Relaxed point defects in CaNbB4 (P6/mmm)

Each is one defect in a periodic cell, named by the atoms that it adds and removes. Nearby atoms may have rearranged, and its site needn't be the most stable one. Unless it was free, the lattice is the bulk crystal's, which may come from another functional.

One interstitial H atom (B12Ca3HNb3), relaxed in r2SCAN with the lattice free:
19
Lattice="-4.69 -2.7078 0 9.3801 0 0 0 0 7.4809" pbc="T T T"
Ca 1.562 -2.687 0.037
Ca -0.028 -0.026 0.037
Ca 3.153 -0.026 0.037
B -3.128 -1.816 2.106
B -0.001 -1.816 2.111
B 3.126 -1.816 2.111
B -1.567 -0.914 2.095
B 1.562 -0.91 2.095
B 4.692 -0.914 2.095
Nb -0.005 -0.013 3.775
Nb 3.13 -0.013 3.775
Nb 6.252 -0.006 3.775
B 1.562 -0.962 5.407
B -1.522 -0.888 5.407
B 4.647 -0.888 5.407
B -3.128 -1.816 5.469
B -0.001 -1.816 5.464
B 3.126 -1.816 5.464
H -3.128 -1.816 6.724

One interstitial C atom (B48CCa12Nb12), relaxed in r2SCAN with the lattice free:
73
Lattice="-3.1108 -5.4694 7.4789 -6.2231 0 -7.4795 3.1108 -5.4695 -7.4788" pbc="T T T"
Nb -3.082 -5.467 -11.201
Nb -0.035 -5.467 -11.193
B -4.652 -6.402 -9.557
B -4.652 -4.533 -9.557
B -3.174 -7.462 -9.543
B -1.555 -6.868 -9.463
C -1.551 -5.467 -9.541
B -1.555 -4.067 -9.463
B -3.174 -3.472 -9.543
Ca -3.077 -5.467 -7.584
Ca -0.021 -5.467 -7.564
Ca -4.664 -8.212 -7.496
Ca -4.664 -2.723 -7.496
B -6.225 -7.287 -5.456
B -3.103 -7.287 -5.458
B -4.66 -6.372 -5.473
B -1.543 -6.379 -5.458
B -4.66 -4.563 -5.473
B -1.543 -4.556 -5.458
B -6.225 -3.648 -5.456
B -3.103 -3.648 -5.458
B -4.671 -10.018 -5.408
B -6.222 -9.116 -5.43
B -3.117 -9.12 -5.42
B 0.007 -7.288 -5.438
B 1.564 -6.383 -5.429
B 1.564 -4.551 -5.429
B 0.007 -3.647 -5.438
B -6.222 -1.819 -5.43
B -3.117 -1.814 -5.42
B -4.671 -0.916 -5.408
Nb -1.557 -8.176 -3.764
Nb -4.666 -8.105 -3.803
Nb -6.229 -5.467 -3.78
Nb -3.096 -5.467 -3.782
Nb 0.019 -5.467 -3.77
Nb -4.666 -2.83 -3.803
Nb -1.557 -2.759 -3.764
B -1.568 -10.003 -2.072
B -0.008 -9.115 -2.09
B -3.046 -8.942 -2.064
B 0.009 -7.29 -2.091
B -6.255 -7.201 -2.105
B -3.076 -7.2 -2.105
B -7.811 -6.357 -2.103
B -4.665 -6.35 -2.095
B -1.521 -6.357 -2.105
B -7.811 -4.578 -2.103
B -4.665 -4.584 -2.095
B -1.521 -4.577 -2.105
B -6.255 -3.734 -2.105
B -3.076 -3.735 -2.105
B 0.009 -3.644 -2.091
B -3.046 -1.993 -2.064
B -0.008 -1.82 -2.09
B -1.568 -0.932 -2.072
Ca -1.559 -8.197 -0.018
Ca -4.664 -8.102 0.042
Ca -6.248 -5.467 -0.006
Ca -3.099 -5.467 -0.006
Ca 0.01 -5.467 -0.04
Ca -4.664 -2.832 0.042
Ca -1.559 -2.737 -0.018
B -1.561 -6.376 2.036
B -1.561 -4.558 2.036
B -3.111 -7.283 2.052
B -4.677 -6.375 2.071
B -4.677 -4.56 2.071
B -3.111 -3.651 2.052
Nb -1.551 -8.179 3.715
Nb -3.127 -5.467 3.717
Nb -1.551 -2.755 3.715
Ca -3.117 -5.467 7.46

One interstitial F atom (B48Ca12FNb12), relaxed in r2SCAN with the lattice free:
73
Lattice="-3.1169 -5.3986 7.5644 -6.2337 0 -7.5644 3.1169 -5.3985 -7.5644" pbc="T T T"
Nb -3.12 -5.399 -11.388
B -3.115 -3.591 -9.883
B -3.117 -7.203 -9.696
B -4.675 -6.292 -9.689
B -1.556 -6.288 -9.682
B -4.688 -4.499 -9.747
B -1.543 -4.499 -9.747
Ca -4.688 -8.1 -7.586
Ca -3.115 -5.58 -7.582
Ca 0.009 -5.395 -7.584
F -3.115 -3.591 -7.594
Ca -4.838 -2.597 -7.582
B -4.674 -9.888 -5.503
B -6.232 -8.99 -5.513
B -3.112 -8.988 -5.497
B -6.233 -7.191 -5.503
B -3.114 -7.203 -5.472
B 0.003 -7.193 -5.496
B -4.675 -6.288 -5.485
B -1.555 -6.292 -5.479
B 1.56 -6.294 -5.497
B 1.561 -4.492 -5.503
B -6.234 -3.592 -5.479
B 0 -3.593 -5.485
B -6.244 -1.786 -5.472
B -4.671 -0.892 -5.485
B -4.687 -4.499 -5.424
B -1.544 -4.499 -5.424
B -3.115 -1.776 -5.424
B -3.115 -3.591 -5.29
Nb -4.664 -8.09 -3.823
Nb -1.542 -8.099 -3.802
Nb -6.233 -5.39 -3.802
Nb -3.111 -5.399 -3.781
Nb 0.001 -5.392 -3.802
Nb -4.683 -2.691 -3.781
Nb -1.552 -2.684 -3.781
B -6.232 -7.174 -2.183
B -1.555 -9.889 -2.108
B -3.113 -8.99 -2.125
B 0.002 -8.99 -2.109
B -3.103 -7.185 -2.131
B 0.001 -7.192 -2.108
B -7.791 -6.289 -2.125
B -4.676 -6.291 -2.118
B -1.557 -6.294 -2.107
B -7.792 -4.489 -2.108
B -4.674 -4.49 -2.101
B -1.558 -4.492 -2.101
B -6.235 -3.59 -2.107
B -3.115 -3.591 -2.091
B 0.003 -3.593 -2.118
B -3.114 -1.792 -2.101
B -0.009 -1.784 -2.131
B -1.554 -0.89 -2.107
Ca 0 -10.772 -0.022
Ca -1.541 -8.097 -0.022
Ca -4.51 -7.995 -0.018
Ca -6.232 -5.383 -0.019
Ca -3.113 -5.373 -0.017
Ca -0.006 -5.395 -0.019
Ca -4.66 -2.702 -0.017
Ca -1.573 -2.698 -0.017
B -3.105 -7.182 2.093
B -4.673 -6.288 2.086
B -1.56 -6.289 2.067
B -4.672 -4.489 2.069
B -1.559 -4.491 2.069
B -3.115 -3.591 2.069
Nb -1.562 -8.082 3.741
Nb -6.231 -5.39 3.762
Nb -3.115 -5.373 3.763
Nb -1.572 -2.7 3.763

One interstitial N atom (B48Ca12NNb12), relaxed in r2SCAN with the lattice free:
73
Lattice="-3.1205 -5.369 7.5361 -6.2423 -0.0175 -7.5496 3.1207 -5.4043 -7.5622" pbc="T T T"
Nb -3.118 -5.409 -11.33
B -4.754 -4.564 -9.765
B -1.486 -4.561 -9.763
B -4.692 -6.32 -9.667
B -1.55 -6.319 -9.663
B -3.115 -3.671 -9.75
B -3.123 -7.211 -9.65
N -3.123 -2.894 -8.514
Ca -4.669 -8.083 -7.582
Ca -1.579 -8.087 -7.586
Ca 0.009 -5.426 -7.578
Ca -3.122 -5.233 -7.636
Ca -4.882 -2.671 -7.413
B -4.677 -9.891 -5.513
B -6.235 -8.991 -5.502
B -3.117 -8.987 -5.513
B -6.236 -7.191 -5.49
B -3.119 -7.184 -5.504
B -0.006 -7.197 -5.498
B -4.676 -6.282 -5.502
B -1.567 -6.289 -5.5
B 1.559 -6.301 -5.486
B -4.685 -4.497 -5.46
B -1.559 -4.497 -5.475
B 1.567 -4.508 -5.492
B -4.681 -0.907 -5.45
B -6.262 -3.619 -5.417
B -3.119 -3.594 -5.413
B 0.021 -3.613 -5.443
B -6.264 -1.799 -5.408
B -3.117 -1.809 -5.42
Nb -4.652 -8.092 -3.857
Nb -1.554 -8.094 -3.814
Nb 1.548 -8.094 -3.787
Nb -6.237 -5.407 -3.771
Nb -3.123 -5.405 -3.794
Nb -0.019 -5.407 -3.814
Nb -4.688 -2.707 -3.766
Nb -1.554 -2.707 -3.777
B -1.558 -9.885 -2.12
B -3.114 -8.998 -2.13
B -0.005 -8.99 -2.114
B -6.238 -7.202 -2.067
B -3.111 -7.188 -2.124
B -0.008 -7.196 -2.114
B -7.84 -6.283 -2.144
B -4.64 -6.283 -2.143
B -1.562 -6.302 -2.114
B -7.807 -4.495 -2.102
B -4.675 -4.496 -2.1
B -1.558 -4.501 -2.104
B -6.244 -3.602 -2.087
B -3.117 -3.602 -2.097
B 0 -3.612 -2.105
B -3.114 -1.811 -2.098
B -0.004 -1.802 -2.098
B -1.555 -0.914 -2.096
Ca 0 -10.761 -0.033
Ca -1.525 -8.087 -0.025
Ca -6.24 -5.475 -0.038
Ca -3.116 -5.368 -0.026
Ca -0.006 -5.405 -0.022
Ca -1.591 -2.702 -0.007
Ca -4.473 -8.04 0.1
B -3.096 -7.165 2.108
B -4.674 -6.276 2.078
B -1.555 -6.273 2.057
B -4.678 -4.482 2.056
B -1.562 -4.484 2.075
B -3.126 -3.584 2.069
Nb -1.571 -8.075 3.709
Nb -6.223 -5.381 3.735
Nb -3.117 -5.38 3.759
